Relaxed surfaces of BiZn6InSn4O6 (Pm)

Miller indices refer to the conventional cell with roughly a = 18.1 Å, b = 3.2 Å, c = 5.2 Å, beta = 90.6°. A slab's termination, or an adsorbate's site, needn't be the most stable one. Unless it was free, the lattice is the bulk crystal's, which may come from another functional.

A (100) slab (1 Bi, 1 In, 6 O, 4 Sn and 6 Zn atoms), relaxed in r2SCAN+rVV10 with the first 7 atoms held:
18
Lattice="3.2624 0 0 0 5.2252 0 0 0 30.2993" pbc="T T F"
Zn 0 3.54 12.736
O 0 1.549 12.777
Zn 1.631 0.927 13.721
O 1.631 4.196 13.661
Sn 1.631 2.984 15.59
Sn 0 0.107 16.795
Sn 1.631 2.372 18.806
O 0 1.529 7.253
Zn 0 3.352 7.538
Zn 1.631 0.916 8.031
O 1.631 4.167 8.124
O 1.631 1.553 9.99
Zn 1.631 3.515 10.031
Zn 0 0.938 10.881
O 0 4.177 10.885
Sn 0 4.959 19.83
In 1.631 2.269 21.885
Bi 0 4.879 22.958
